Relaxed surfaces of Ti6C2O (P42/mnm)

Miller indices refer to the conventional cell with roughly a = 5.0 Å, c = 9.2 Å. A slab's termination, or an adsorbate's site, needn't be the most stable one. Unless it was free, the lattice is the bulk crystal's, which may come from another functional.

A (110) slab (24 C, 12 O and 72 Ti atoms), relaxed in r2SCAN with the first 45 atoms held:
108
Lattice="9.2398 0 0 0 14.1041 0 0 0 25.2781" pbc="T T F"
Ti 6.122 0.032 6.273
Ti 3.134 0.073 6.264
Ti 3.233 7.352 6.264
Ti 0.021 3.41 6.841
Ti 6.157 3.355 6.839
Ti 3.059 3.455 6.817
Ti 3.061 10.529 6.81
Ti 0.022 10.659 6.84
Ti 6.148 10.712 6.838
O 4.61 3.509 8.141
C 7.67 3.535 8.146
C 6.198 7.045 8.081
O 4.599 10.6 8.147
C 7.673 10.567 8.144
C 6.187 0 8.223
Ti 1.48 1.42 8.202
Ti 4.619 1.415 8.231
Ti 7.76 1.417 8.202
C 1.576 3.539 8.168
Ti 1.489 5.645 8.153
Ti 4.654 5.647 8.169
Ti 7.725 5.649 8.216
O 9.214 7.05 8.175
C 3.067 7.059 8.188
Ti 1.474 8.468 8.171
Ti 4.683 8.485 8.201
Ti 7.721 8.452 8.233
C 1.581 10.571 8.161
Ti 1.476 12.686 8.182
Ti 4.63 12.691 8.209
Ti 7.756 12.683 8.199
O 0 14.101 8.246
C 3.05 14.095 8.21
Ti 0 3.526 9.607
Ti 3.1 3.526 9.626
Ti 6.14 3.526 9.626
Ti 0 10.578 9.607
Ti 3.1 10.578 9.626
Ti 6.14 10.578 9.626
Ti 0 0 10.294
Ti 3.1 0 10.275
Ti 6.14 0 10.275
Ti 0 7.052 10.294
Ti 3.1 7.052 10.275
Ti 6.14 7.052 10.275
C 1.568 0.002 11.71
O 4.615 0.003 11.723
C 7.676 -0.001 11.71
Ti 1.525 2.091 11.721
Ti 4.621 2.1 11.707
Ti 7.707 2.091 11.711
C 3.075 3.526 11.716
C 6.162 3.53 11.712
O 9.236 3.526 11.694
Ti 1.524 4.964 11.728
Ti 4.617 4.953 11.707
Ti 7.709 4.965 11.712
C 1.567 7.053 11.705
O 4.618 7.05 11.709
C 7.667 7.052 11.704
Ti 1.532 9.144 11.744
Ti 7.717 9.136 11.702
O 0.006 10.581 11.701
C 3.066 10.581 11.739
C 6.171 10.576 11.702
Ti 1.533 12.014 11.737
Ti 7.716 12.016 11.703
Ti 4.61 9.156 11.751
Ti 4.614 12.004 11.753
Ti 9.234 7.064 13.095
Ti -0.001 14.094 13.098
Ti 3.093 0.011 13.192
Ti 6.135 0.029 13.165
Ti 3.095 7.041 13.188
Ti 6.135 7.023 13.168
Ti 0.003 3.528 13.766
Ti 3.027 3.528 13.84
Ti 6.189 3.529 13.833
Ti 6.171 10.577 13.778
Ti 9.21 10.577 13.797
Ti 3.129 10.579 13.889
Ti 1.471 1.425 15.138
Ti 7.769 1.442 15.126
O 4.615 3.526 15.058
Ti 1.47 5.627 15.132
Ti 7.769 5.611 15.123
Ti 1.484 8.46 15.15
O 9.233 0.01 15.207
Ti 4.601 1.46 15.188
Ti 4.599 5.592 15.187
O 9.232 7.043 15.201
Ti 4.659 8.407 15.171
Ti 7.694 8.435 15.219
C 7.703 10.579 15.228
Ti 1.485 12.698 15.155
Ti 4.661 12.749 15.175
Ti 7.697 12.721 15.219
C 1.57 3.526 15.309
C 7.657 3.525 15.3
C 1.581 10.579 15.295
O 4.669 10.579 15.282
C 3.058 0.033 15.395
C 6.169 0.102 15.354
C 6.166 6.949 15.353
C 3.057 7.019 15.391
Ti 9.235 3.527 16.518
Ti 0.028 10.576 16.538
Ti 6.199 10.577 16.485

A (110) slab (24 C, 12 O and 72 Ti atoms), relaxed in r2SCAN with the first 63 atoms held:
108
Lattice="9.2398 0 0 0 14.1041 0 0 0 25.2781" pbc="T T F"
Ti 0.035 10.577 6.239
Ti -0.001 3.527 6.253
Ti 6.194 10.577 6.295
C 3.063 0.032 7.405
C 6.167 0.099 7.434
C 3.063 7.021 7.405
C 6.165 6.952 7.436
O 9.237 0.012 7.548
C 1.574 3.526 7.465
C 7.66 3.525 7.471
O 9.236 7.041 7.55
C 1.588 10.579 7.489
O 4.665 10.578 7.512
C 7.705 10.578 7.546
Ti 1.478 1.425 7.638
Ti 7.768 1.441 7.644
Ti 4.603 1.458 7.61
Ti 1.478 5.627 7.639
Ti 4.601 5.593 7.609
Ti 7.768 5.611 7.646
Ti 4.659 8.41 7.613
Ti 7.696 8.437 7.552
Ti 1.489 8.46 7.625
Ti 1.49 12.697 7.625
Ti 4.66 12.745 7.612
Ti 7.698 12.719 7.554
O 4.617 3.525 7.722
Ti 3.029 3.529 8.941
Ti 6.193 3.529 8.944
Ti 3.125 10.576 8.91
Ti 0.007 3.528 9.001
Ti 6.173 10.578 8.998
Ti 9.213 10.576 8.976
Ti 0 0 9.645
Ti 3.1 0 9.626
Ti 6.14 0 9.626
Ti 0 7.052 9.645
Ti 3.1 7.052 9.626
Ti 6.14 7.052 9.626
C 1.561 0 11.065
O 4.62 0 11.065
C 7.679 0 11.065
Ti 1.52 2.087 11.065
Ti 4.62 2.106 11.065
Ti 7.72 2.087 11.065
O 0 3.526 11.065
C 3.059 3.526 11.065
C 6.18 3.526 11.065
Ti 4.62 4.946 11.065
Ti 1.52 4.965 11.065
Ti 7.72 4.965 11.065
C 1.561 7.052 11.065
O 4.62 7.052 11.065
C 7.679 7.052 11.065
Ti 1.52 9.139 11.065
Ti 7.72 9.139 11.065
Ti 4.62 9.158 11.065
O 0 10.578 11.065
C 3.059 10.578 11.065
C 6.18 10.578 11.065
Ti 1.52 12.017 11.065
Ti 4.62 11.998 11.065
Ti 7.72 12.017 11.065
Ti -0.001 7.046 12.484
Ti 3.096 7.035 12.531
Ti 6.15 7.049 12.521
Ti 0.003 14.099 12.453
Ti 3.099 14.087 12.493
Ti 6.139 14.091 12.485
Ti 3.111 10.591 13.142
Ti 9.234 3.546 13.19
Ti 3.107 3.557 13.154
Ti 6.147 3.551 13.157
Ti 6.154 10.573 13.159
Ti 9.225 10.572 13.187
O 0.001 0.001 14.504
C 6.19 0.005 14.538
Ti 4.622 1.42 14.528
Ti 1.482 1.424 14.559
Ti 7.762 1.421 14.561
C 1.58 3.543 14.614
O 4.614 3.515 14.637
C 7.67 3.54 14.645
Ti 1.49 5.65 14.64
Ti 4.657 5.655 14.631
Ti 7.728 5.655 14.576
C 3.069 7.065 14.616
O 9.217 7.054 14.613
Ti 1.476 8.476 14.605
Ti 4.686 8.495 14.582
Ti 7.725 8.453 14.552
C 1.587 10.578 14.61
O 4.604 10.608 14.628
Ti 1.476 12.69 14.588
Ti 4.634 12.697 14.565
Ti 7.757 12.687 14.575
C 3.051 14.097 14.557
C 6.2 7.052 14.715
C 7.673 10.57 14.655
Ti 6.155 3.344 15.943
Ti 0.025 3.395 15.945
Ti 0.034 10.669 15.945
Ti 6.143 10.722 15.949
Ti 3.063 3.435 15.961
Ti 3.064 10.541 15.964
Ti 3.133 0.096 16.503
Ti 6.126 0.052 16.492
Ti 3.237 7.415 16.532

A (110) slab with H added as an adsorbate (24 C, 1 H, 12 O and 72 Ti atoms), relaxed in r2SCAN with the first 45 atoms held:
109
Lattice="9.2398 0 0 0 14.1041 0 0 0 25.2781" pbc="T T F"
Ti 6.122 0.032 6.273
Ti 3.134 0.073 6.264
Ti 3.233 7.352 6.264
Ti 0.021 3.41 6.841
Ti 6.157 3.355 6.839
Ti 3.059 3.455 6.817
Ti 3.061 10.529 6.81
Ti 0.022 10.659 6.84
Ti 6.148 10.712 6.838
O 4.61 3.509 8.141
C 7.67 3.535 8.146
C 6.198 7.045 8.081
O 4.599 10.6 8.147
C 7.673 10.567 8.144
C 6.187 0 8.223
Ti 1.48 1.42 8.202
Ti 4.619 1.415 8.231
Ti 7.76 1.417 8.202
C 1.576 3.539 8.168
Ti 1.489 5.645 8.153
Ti 4.654 5.647 8.169
Ti 7.725 5.649 8.216
O 9.214 7.05 8.175
C 3.067 7.059 8.188
Ti 1.474 8.468 8.171
Ti 4.683 8.485 8.201
Ti 7.721 8.452 8.233
C 1.581 10.571 8.161
Ti 1.476 12.686 8.182
Ti 4.63 12.691 8.209
Ti 7.756 12.683 8.199
O 0 14.101 8.246
C 3.05 14.095 8.21
Ti 0 3.526 9.607
Ti 3.1 3.526 9.626
Ti 6.14 3.526 9.626
Ti 0 10.578 9.607
Ti 3.1 10.578 9.626
Ti 6.14 10.578 9.626
Ti 0 0 10.294
Ti 3.1 0 10.275
Ti 6.14 0 10.275
Ti 0 7.052 10.294
Ti 3.1 7.052 10.275
Ti 6.14 7.052 10.275
C 1.567 0.001 11.714
O 4.614 0.001 11.727
C 7.675 0.001 11.707
Ti 1.524 2.091 11.723
Ti 4.62 2.1 11.707
Ti 7.707 2.093 11.708
C 3.075 3.527 11.718
C 6.16 3.53 11.713
O 9.235 3.526 11.694
Ti 1.523 4.964 11.731
Ti 4.616 4.953 11.707
Ti 7.708 4.964 11.709
C 1.567 7.055 11.708
O 4.618 7.053 11.711
C 7.666 7.051 11.702
Ti 1.532 9.144 11.745
Ti 7.716 9.138 11.707
O 0.005 10.581 11.7
C 3.065 10.581 11.743
C 6.169 10.576 11.698
Ti 1.532 12.014 11.737
Ti 7.714 12.015 11.708
Ti 4.606 9.157 11.753
Ti 4.611 12.003 11.754
Ti 9.228 7.061 13.095
Ti 9.233 14.098 13.098
Ti 3.094 0.008 13.195
Ti 6.137 0.032 13.166
Ti 3.097 7.044 13.19
Ti 6.137 7.02 13.169
Ti 0.002 3.528 13.768
Ti 3.024 3.528 13.843
Ti 6.187 3.53 13.836
Ti 6.151 10.577 13.775
Ti 9.229 10.578 13.795
Ti 3.124 10.579 13.907
Ti 1.469 1.421 15.139
Ti 7.767 1.441 15.134
O 4.612 3.526 15.059
Ti 1.468 5.631 15.132
Ti 7.766 5.614 15.13
O 9.233 0.009 15.208
Ti 4.597 1.456 15.191
Ti 4.594 5.597 15.189
O 9.232 7.046 15.203
Ti 4.658 8.418 15.181
Ti 7.693 8.432 15.159
Ti 1.482 8.474 15.164
C 7.696 10.579 15.176
Ti 1.483 12.684 15.171
Ti 4.661 12.739 15.187
Ti 7.696 12.725 15.161
C 1.567 3.526 15.312
C 7.657 3.526 15.301
C 1.568 10.58 15.315
O 4.677 10.579 15.293
C 3.056 0.028 15.399
C 6.166 0.098 15.356
C 3.054 7.025 15.393
C 6.163 6.955 15.356
Ti 9.236 3.527 16.521
Ti 6.276 10.578 16.518
Ti 9.155 10.578 16.565
H 7.649 10.575 17.863

A (110) slab with H added as an adsorbate (24 C, 1 H, 12 O and 72 Ti atoms), relaxed in r2SCAN with the first 63 atoms held:
109
Lattice="9.2398 0 0 0 14.1041 0 0 0 25.2781" pbc="T T F"
Ti 0.035 10.577 6.239
Ti -0.001 3.527 6.253
Ti 6.194 10.577 6.295
C 3.063 0.032 7.405
C 6.167 0.099 7.434
C 3.063 7.021 7.405
C 6.165 6.952 7.436
O 9.237 0.012 7.548
C 1.574 3.526 7.465
C 7.66 3.525 7.471
O 9.236 7.041 7.55
C 1.588 10.579 7.489
O 4.665 10.578 7.512
C 7.705 10.578 7.546
Ti 1.478 1.425 7.638
Ti 7.768 1.441 7.644
Ti 4.603 1.458 7.61
Ti 1.478 5.627 7.639
Ti 4.601 5.593 7.609
Ti 7.768 5.611 7.646
Ti 4.659 8.41 7.613
Ti 7.696 8.437 7.552
Ti 1.489 8.46 7.625
Ti 1.49 12.697 7.625
Ti 4.66 12.745 7.612
Ti 7.698 12.719 7.554
O 4.617 3.525 7.722
Ti 3.029 3.529 8.941
Ti 6.193 3.529 8.944
Ti 3.125 10.576 8.91
Ti 0.007 3.528 9.001
Ti 6.173 10.578 8.998
Ti 9.213 10.576 8.976
Ti 0 0 9.645
Ti 3.1 0 9.626
Ti 6.14 0 9.626
Ti 0 7.052 9.645
Ti 3.1 7.052 9.626
Ti 6.14 7.052 9.626
C 1.561 0 11.065
O 4.62 0 11.065
C 7.679 0 11.065
Ti 1.52 2.087 11.065
Ti 4.62 2.106 11.065
Ti 7.72 2.087 11.065
O 0 3.526 11.065
C 3.059 3.526 11.065
C 6.18 3.526 11.065
Ti 4.62 4.946 11.065
Ti 1.52 4.965 11.065
Ti 7.72 4.965 11.065
C 1.561 7.052 11.065
O 4.62 7.052 11.065
C 7.679 7.052 11.065
Ti 1.52 9.139 11.065
Ti 7.72 9.139 11.065
Ti 4.62 9.158 11.065
O 0 10.578 11.065
C 3.059 10.578 11.065
C 6.18 10.578 11.065
Ti 1.52 12.017 11.065
Ti 4.62 11.998 11.065
Ti 7.72 12.017 11.065
Ti 3.097 7.035 12.528
Ti 6.152 7.045 12.521
Ti 9.236 7.04 12.481
Ti 0.003 14.092 12.453
Ti 3.099 14.079 12.497
Ti 6.139 14.082 12.487
Ti 9.233 3.549 13.19
Ti 3.105 3.564 13.152
Ti 6.148 3.559 13.156
Ti 0.014 10.579 13.189
Ti 3.105 10.598 13.15
Ti 6.129 10.584 13.16
C 6.192 0.007 14.541
Ti 1.481 1.426 14.549
Ti 4.62 1.425 14.518
Ti 7.73 8.447 14.501
Ti 7.753 12.687 14.534
O 0.002 14.1 14.506
Ti 7.765 1.423 14.553
C 1.578 3.545 14.615
O 4.614 3.52 14.637
C 7.67 3.54 14.645
Ti 1.494 5.653 14.639
Ti 4.655 5.661 14.632
Ti 7.726 5.655 14.583
O 9.218 7.049 14.606
C 3.067 7.07 14.614
Ti 1.475 8.481 14.601
Ti 4.683 8.5 14.577
C 1.574 10.579 14.647
C 7.675 10.572 14.579
Ti 1.483 12.69 14.603
Ti 4.631 12.699 14.6
C 3.051 14.1 14.561
C 6.197 7.058 14.716
O 4.621 10.613 14.664
Ti 6.154 3.343 15.944
Ti 0.023 3.385 15.945
Ti 3.065 3.431 15.958
Ti 3.064 10.528 15.97
Ti 9.169 10.602 15.984
Ti 6.262 10.659 15.998
Ti 6.121 0.127 16.49
Ti 3.14 0.176 16.507
Ti 3.242 7.417 16.531
H 7.679 10.348 17.201

A (210) slab (20 C, 10 O and 60 Ti atoms), relaxed in r2SCAN with the first 30 atoms held:
90
Lattice="9.2398 0 0 0 11.1503 0 0 0 25.1902" pbc="T T F"
C 1.561 1.115 11.15
O 4.62 1.115 11.15
C 7.679 1.115 11.15
Ti 1.52 3.095 11.81
Ti 4.62 3.113 11.816
Ti 7.72 3.095 11.81
Ti 0 8.254 12.033
Ti 3.1 8.26 12.015
Ti 6.14 8.26 12.015
O 0 4.46 12.265
C 3.059 4.46 12.265
C 6.18 4.46 12.265
Ti 0 0.666 12.497
Ti 3.1 0.66 12.515
Ti 6.14 0.66 12.515
Ti 1.52 5.825 12.72
Ti 4.62 5.807 12.714
Ti 7.72 5.825 12.72
C 1.561 7.805 13.38
O 4.62 7.805 13.38
C 7.679 7.805 13.38
Ti 1.52 9.785 14.04
Ti 4.62 9.803 14.046
Ti 7.72 9.785 14.04
Ti 3.1 3.8 14.245
Ti 6.14 3.8 14.245
Ti 0 3.794 14.263
O 0 0 14.495
C 3.059 0 14.495
C 6.18 0 14.495
Ti 4.62 0.726 7.548
Ti 1.53 0.707 7.626
Ti 7.709 0.707 7.626
O 0 2.085 7.705
C 3.061 2.087 7.686
C 6.179 2.087 7.686
Ti 3.076 6.087 7.683
Ti 6.164 6.087 7.683
Ti 0 6.153 7.673
Ti 3.046 9.292 8.048
Ti 6.194 9.292 8.048
Ti 0 9.381 8.024
Ti 1.527 3.476 8.175
Ti 4.62 3.476 8.162
Ti 7.713 3.476 8.175
C 1.555 5.509 8.852
O 4.62 5.527 8.877
C 7.685 5.509 8.852
Ti 1.52 7.511 9.626
Ti 4.62 7.523 9.627
Ti 7.72 7.511 9.626
Ti 0 1.636 9.819
Ti 3.098 1.651 9.802
Ti 6.141 1.651 9.802
C 3.068 8.918 10.045
C 6.172 8.918 10.045
O 0 8.912 10.051
Ti 3.102 5.046 10.248
Ti 6.138 5.046 10.248
Ti 0 5.052 10.219
Ti 1.522 10.306 10.375
Ti 4.62 10.29 10.362
Ti 7.718 10.306 10.375
Ti 4.62 1.344 14.875
Ti 1.518 1.354 14.886
Ti 7.722 1.354 14.886
Ti 3.013 7.46 14.898
Ti 6.227 7.46 14.898
Ti 0 7.551 14.926
C 1.557 3.312 15.649
O 4.62 3.31 15.619
C 7.683 3.312 15.649
C 1.596 8.983 15.935
C 7.644 8.983 15.935
Ti 1.522 5.317 16.261
Ti 4.62 5.327 16.316
Ti 7.718 5.317 16.261
Ti 0 10.234 16.383
Ti 3.12 10.441 16.421
Ti 6.12 10.441 16.421
Ti 0 2.635 16.812
Ti 3.084 2.707 16.799
Ti 6.155 2.707 16.799
O 0 6.527 16.984
C 3.066 6.564 16.986
C 6.174 6.564 16.986
Ti 4.62 7.961 17.187
Ti 1.508 7.771 17.453
Ti 7.731 7.771 17.453
O 4.62 9.811 17.574

A (101) slab (12 C, 6 O and 36 Ti atoms), relaxed in r2SCAN with the first 18 atoms held:
54
Lattice="4.9865 0 0 0 10.4995 0 0 0 26.7277" pbc="T T F"
Ti 1.476 2.334 11.738
Ti 1.017 7.584 11.738
O 2.493 0.513 11.912
O 0 5.763 11.912
Ti 3.969 3.942 12.085
Ti 3.511 9.192 12.085
Ti 1.489 5.056 13.222
Ti 1.004 10.305 13.222
C 2.493 3.206 13.365
C 0 8.455 13.365
Ti 3.511 1.367 13.529
Ti 3.969 6.617 13.529
Ti 1.017 2.541 14.683
Ti 1.476 7.79 14.683
C 0 0.702 14.847
C 2.493 5.952 14.847
Ti 3.497 4.102 14.989
Ti 3.983 9.352 14.989
Ti 1.397 4.615 7.54
Ti 1.096 9.865 7.54
O 2.43 2.946 7.603
O 0.063 8.196 7.603
Ti 3.509 1.323 7.734
Ti 3.971 6.573 7.734
C 4.951 0.355 8.885
Ti 1.06 2.169 8.895
C 2.528 5.605 8.885
Ti 1.434 7.419 8.895
Ti 3.637 3.804 9.054
Ti 3.843 9.054 9.054
Ti 1.093 4.893 10.315
Ti 1.401 10.143 10.315
C 0.006 3.082 10.485
C 2.487 8.332 10.485
Ti 3.953 1.249 10.556
Ti 3.527 6.499 10.556
Ti 1.039 5.191 16.175
Ti 1.454 10.44 16.175
O 4.97 3.384 16.275
O 2.51 8.634 16.275
Ti 3.913 1.577 16.444
Ti 3.567 6.827 16.444
Ti 1.338 2.612 17.726
Ti 1.156 7.861 17.726
Ti 3.893 4.287 17.819
Ti 3.586 9.537 17.819
C 2.485 0.83 17.86
C 0.008 6.08 17.86
Ti 1.438 5.153 19.071
Ti 1.055 10.403 19.071
Ti 3.627 1.815 19.238
C 2.557 3.512 19.155
Ti 3.853 7.065 19.238
C 4.923 8.761 19.155

A (113) slab (20 C, 10 O and 60 Ti atoms), relaxed in r2SCAN with the first 27 atoms held:
90
Lattice="7.052 0 0 3.526 14.0453 0 0 0 26.2826" pbc="T T F"
Ti 7.052 4.492 11.04
Ti 3.526 9.202 11.043
Ti 7.052 13.857 11.012
O 3.526 3.423 11.974
C 7.052 8.091 11.958
C 3.526 12.8 11.989
Ti 7.052 2.354 12.908
Ti 3.526 7.035 12.935
Ti 7.052 11.69 12.905
Ti 2.087 4.423 13.118
Ti 4.965 4.423 13.118
C 7.052 4.45 13.149
O 3.526 9.118 13.134
Ti 5.632 9.118 13.134
Ti 8.472 9.118 13.134
Ti 4.965 13.813 13.149
C 7.052 13.786 13.118
Ti 9.139 13.813 13.149
Ti 3.526 11.201 13.332
Ti 3.526 1.837 13.359
Ti 7.052 6.546 13.362
O 7.052 0.767 14.293
C 3.526 5.436 14.278
C 7.052 10.144 14.309
Ti 3.526 9.034 15.225
Ti 7.052 13.743 15.227
Ti 7.052 4.379 15.255
C 7.052 4.112 7.664
O 7.052 0.338 8.313
C 3.526 5.071 8.344
Ti 7.052 7.752 8.334
Ti 3.526 3.014 8.36
C 7.052 9.746 8.372
Ti 3.526 12.336 8.424
Ti 1.463 5.079 8.599
Ti 5.589 5.079 8.599
Ti 4.98 9.721 8.596
Ti 9.124 9.721 8.596
Ti 2.059 0.332 8.655
Ti 4.993 0.332 8.655
Ti 7.052 2.42 8.672
Ti 3.526 7.149 8.728
Ti 7.052 11.828 8.747
C 3.526 1.383 9.632
O 7.052 6.092 9.665
C 3.526 10.75 9.653
Ti 7.052 0.287 10.565
Ti 3.526 5.001 10.585
Ti 7.052 9.675 10.608
Ti 2.091 2.422 10.775
Ti 4.961 2.422 10.775
C 7.052 2.416 10.776
C 3.526 7.106 10.832
Ti 5.613 7.098 10.775
Ti 8.491 7.098 10.775
Ti 4.951 11.783 10.788
O 7.052 11.784 10.822
Ti 9.153 11.783 10.788
Ti 1.435 1.769 15.489
C 3.526 1.773 15.486
Ti 5.617 1.769 15.489
Ti 2.101 6.45 15.483
Ti 4.951 6.45 15.483
O 7.052 6.456 15.463
C 3.526 11.123 15.467
Ti 5.609 11.128 15.511
Ti 8.495 11.128 15.511
Ti 3.526 3.898 15.697
Ti 7.052 8.569 15.666
Ti 3.526 13.232 15.692
C 7.052 2.807 16.629
C 3.526 7.495 16.634
O 7.052 12.162 16.599
Ti 7.052 6.39 17.541
Ti 3.526 1.766 17.592
Ti 1.47 3.849 17.607
Ti 5.582 3.849 17.607
Ti 3.526 11.114 17.605
Ti 4.96 8.537 17.725
Ti 9.144 8.537 17.725
Ti 5.589 13.179 17.666
Ti 8.515 13.179 17.666
Ti 3.526 5.862 17.822
Ti 7.052 1.194 17.912
C 7.052 8.468 17.903
Ti 7.052 10.499 17.897
C 3.526 13.193 17.934
O 3.526 3.839 17.957
C 3.526 0.083 18.617
O 3.526 9.474 18.657

A (210) slab (40 C, 20 O and 120 Ti atoms), relaxed in r2SCAN:
180
Lattice="9.2398 0 0 0 22.3005 0 0 0 25.8503" pbc="T T F"
O 4.62 21.127 7.776
Ti 4.62 0.738 8.198
Ti 1.516 0.84 8.216
Ti 7.724 0.84 8.216
C 1.561 21.203 8.189
C 7.679 21.203 8.189
C 3.095 2.133 8.279
C 6.145 2.133 8.279
O 0 2.19 8.273
Ti 4.62 11.74 8.311
Ti 0 17.093 8.3
Ti 3.072 17.09 8.325
Ti 6.168 17.09 8.325
Ti 3.062 6.143 8.391
Ti 6.178 6.143 8.391
Ti 0 6.212 8.396
Ti 1.527 11.729 8.394
Ti 7.713 11.729 8.394
O 0 13.087 8.44
C 3.062 13.089 8.411
C 6.178 13.089 8.411
Ti 0 20.079 8.485
Ti 3.131 20.122 8.467
Ti 6.109 20.122 8.467
Ti 4.62 3.52 8.75
Ti 1.551 3.562 8.771
Ti 7.689 3.562 8.771
Ti 3.046 9.194 8.805
Ti 6.194 9.194 8.805
Ti 0 9.263 8.762
Ti 1.522 14.497 8.841
Ti 4.62 14.487 8.825
Ti 7.718 14.497 8.841
C 1.555 16.52 9.512
O 4.62 16.53 9.513
C 7.685 16.52 9.512
C 1.557 5.541 9.564
O 4.62 5.536 9.551
C 7.683 5.541 9.564
Ti 1.541 18.497 10.316
Ti 4.62 18.524 10.318
Ti 7.699 18.497 10.316
Ti 3.1 1.75 10.441
Ti 6.14 1.75 10.441
Ti 4.62 7.48 10.434
Ti 0 1.785 10.459
Ti 1.513 7.474 10.464
Ti 7.727 7.474 10.464
O 0 20.005 10.519
C 3.081 19.997 10.542
C 6.159 19.997 10.542
Ti 0 12.761 10.599
Ti 3.087 12.762 10.564
Ti 6.153 12.762 10.564
Ti 1.55 21.459 10.661
Ti 7.69 21.459 10.661
O 0 8.886 10.826
C 3.068 8.889 10.822
C 6.172 8.889 10.822
Ti 3.11 4.942 10.888
Ti 6.13 4.942 10.888
Ti 0 4.954 10.87
Ti 0 16.032 10.853
Ti 3.106 16.031 10.874
Ti 6.134 16.031 10.874
Ti 4.62 21.401 10.905
Ti 1.516 10.293 11.048
Ti 4.62 10.274 11.049
Ti 7.723 10.293 11.048
C 1.553 1.081 11.722
C 7.687 1.081 11.722
O 4.62 1.111 11.76
C 1.56 12.211 11.948
O 4.62 12.215 11.917
C 7.68 12.211 11.948
Ti 1.518 3.043 12.572
Ti 7.721 3.043 12.572
Ti 4.62 3.074 12.586
Ti 4.62 14.204 12.647
Ti 0 19.577 12.619
Ti 3.108 19.574 12.614
Ti 6.132 19.574 12.614
Ti 1.52 14.187 12.653
Ti 7.72 14.187 12.653
O 0 4.46 12.925
C 3.052 4.46 12.925
C 6.188 4.46 12.925
Ti 0 8.441 12.891
Ti 3.087 8.429 12.855
Ti 6.153 8.429 12.855
O 0 15.61 12.925
C 3.061 15.61 12.925
C 6.179 15.61 12.925
Ti 0 0.479 12.959
Ti 3.087 0.492 12.995
Ti 6.153 0.492 12.995
Ti 0 11.644 13.231
Ti 3.108 11.646 13.236
Ti 6.132 11.646 13.236
Ti 1.52 17.034 13.198
Ti 4.62 17.017 13.203
Ti 7.72 17.034 13.198
Ti 4.62 5.846 13.264
Ti 1.518 5.877 13.278
Ti 7.721 5.877 13.278
C 1.56 19.01 13.902
O 4.62 19.005 13.933
C 7.68 19.01 13.902
C 1.553 7.839 14.128
O 4.62 7.809 14.09
C 7.687 7.839 14.128
Ti 1.516 20.928 14.802
Ti 4.62 20.947 14.801
Ti 7.723 20.928 14.802
Ti 4.62 9.819 14.945
O 0 0.034 15.024
C 3.068 0.031 15.028
C 6.172 0.031 15.028
Ti 0 3.967 14.98
Ti 3.11 3.978 14.963
Ti 6.13 3.978 14.963
Ti 0 15.189 14.997
Ti 3.106 15.19 14.976
Ti 6.134 15.19 14.976
Ti 1.55 9.762 15.189
Ti 7.69 9.762 15.189
O 0 11.215 15.331
C 3.081 11.224 15.308
C 6.159 11.224 15.308
Ti 0 18.46 15.251
Ti 3.087 18.458 15.286
Ti 6.153 18.458 15.286
Ti 1.513 1.446 15.386
Ti 4.62 1.44 15.416
Ti 7.727 1.446 15.386
Ti 0 7.135 15.391
Ti 3.1 7.171 15.409
Ti 6.14 7.171 15.409
Ti 1.541 12.723 15.534
Ti 4.62 12.697 15.533
Ti 7.699 12.723 15.534
C 1.557 3.379 16.287
O 4.62 3.384 16.3
C 7.683 3.379 16.287
C 1.555 14.7 16.338
O 4.62 14.691 16.338
C 7.685 14.7 16.338
Ti 1.522 16.724 17.009
Ti 4.62 16.734 17.025
Ti 7.718 16.724 17.009
Ti 3.046 22.027 17.045
Ti 6.194 22.027 17.045
Ti 1.551 5.359 17.08
Ti 4.62 5.4 17.1
Ti 7.689 5.359 17.08
Ti 0 21.958 17.088
Ti 0 11.141 17.365
Ti 3.131 11.099 17.383
Ti 6.109 11.099 17.383
O 0 18.134 17.411
C 3.062 18.132 17.439
C 6.178 18.132 17.439
Ti 0 2.708 17.454
Ti 3.062 2.777 17.46
Ti 6.178 2.777 17.46
Ti 3.072 14.131 17.525
Ti 6.168 14.131 17.525
Ti 1.527 19.492 17.457
Ti 4.62 19.481 17.539
Ti 7.713 19.492 17.457
O 0 6.73 17.577
C 3.095 6.787 17.571
C 6.145 6.787 17.571
Ti 1.516 8.08 17.635
Ti 7.724 8.08 17.635
Ti 0 14.127 17.55
Ti 4.62 8.182 17.652
C 1.561 10.017 17.662
C 7.679 10.017 17.662
O 4.62 10.094 18.074
